Rb2TlSbO4 (Imm2)

This crystal was built from K2TlPO4 (Imm2; itself a constructed crystal) by replacing K by Rb, then replacing P by Sb.

How was it computed?
Structure relaxed by r2SCAN in our DFT code. Also run on that structure: the hybrid HSE06 (VASP). Relaxed separately: PBEsol (our DFT code) and the machine-learned potential MACE-MPA-0.

Computing times, on virtual CPUs of a shared AMD EPYC server
Method | k-points | One run
r2SCAN (our DFT code) | 6×6×6 | 73 s on 1 CPU
PBEsol (our DFT code) | 6×6×6 | 43 s on 1 CPU
r2SCAN+D3(BJ)-ATM (our DFT code) | 6×6×6 | 46 s on 1 CPU
mBEEF (VASP) | 6×6×6 | not given
PBEsol0 (VASP) | 3×3×3 | not given
HSE06 (VASP) | 3×3×3 | not given
HSE06+BSE (VASP) | 6×6×6 | not given
MACE-MPA-0 | n/a | under 1 s on 1 CPU
One run is the wall time to compute the 8-atom cell from scratch, at fixed geometry with those k-points, plus any analysis of its bands, orbitals and charges, which differs between methods. The time of a method with +BSE in its name includes its semilocal bands and screening, but not the run whose gap it borrows.

A machine-learned potential finds that this structure, once disturbed, distorts and gains at least 9 meV per atom. Spin-orbit coupling is left out of the properties listed below, though the crystal holds Sb and Tl.

Where are the atoms?
The crystal is orthorhombic, Imm2 (No. 44), with a = 6.209 Å, b = 8.709 Å, c = 6.586 Å. Its sites are O 4c (0.255, 0, 0.777), 4d (0, 0.317, 0.598); Sb 2b (0, 1/2, 0.447); Rb 4d (0, 0.242, 0.001); Tl 2a (0, 0, 0.512). Rb has 7 O at 2.74 to 3.26 Å; Tl has 4 O at 2.35 to 2.82 Å; Sb has 4 O at 1.88 to 1.89 Å.

What does the calculation predict?
Band gap (eV): r2SCAN gives 3.24, HSE06 gives 3.99, PBEsol gives 2.62
Formation energy (eV/atom): r2SCAN gives −1.488, PBEsol gives −1.356, MACE-MPA-0 gives −1.499
Volume per atom (Å³): r2SCAN gives 22.26, PBEsol gives 22.11, MACE-MPA-0 gives 23.97
Harmonic-mean electron mass (m_e): r2SCAN gives 0.728, PBEsol gives 0.733
Mean electronic permittivity: r2SCAN gives 3.35, PBEsol gives 3.68
Highest TO phonon at Γ (cm⁻¹): r2SCAN gives 744, PBEsol gives 718, MACE-MPA-0 gives 706

In r2SCAN the gap is direct; the valence edge is mainly O p and Tl s. Excitons were added by the Bethe-Salpeter equation (HSE06+BSE, in VASP), on PBEsol bands moved rigidly to the gap of HSE06. In tests, such excitons' binding energies lay up to 35% above those of published calculations. The ions are held still. In a polar crystal their screening weakens the real binding, at times severalfold if it is well under 1 eV. The equation's k-mesh and limited bands can put its refractive index 5% off, or 10% near the absorption edge. HSE06's gap is often 1 to 3 eV too narrow in a wide-gap crystal, and about 1 eV in a thin film, which puts the excitons too low by as much, and an index up to 15% too high. In HSE06+BSE, the lowest direct exciton's binding energy is 1.07 eV, the lowest bright exciton's energy is 2.92 eV and the mean refractive index at 589 nm is 2.15. The binding energy counts from the smallest direct gap, and that exciton is bright.

What is known of its stability?
At 0 K, r2SCAN finds it unstable, with imaginary vibration at the zone centre (down to 49i cm⁻¹).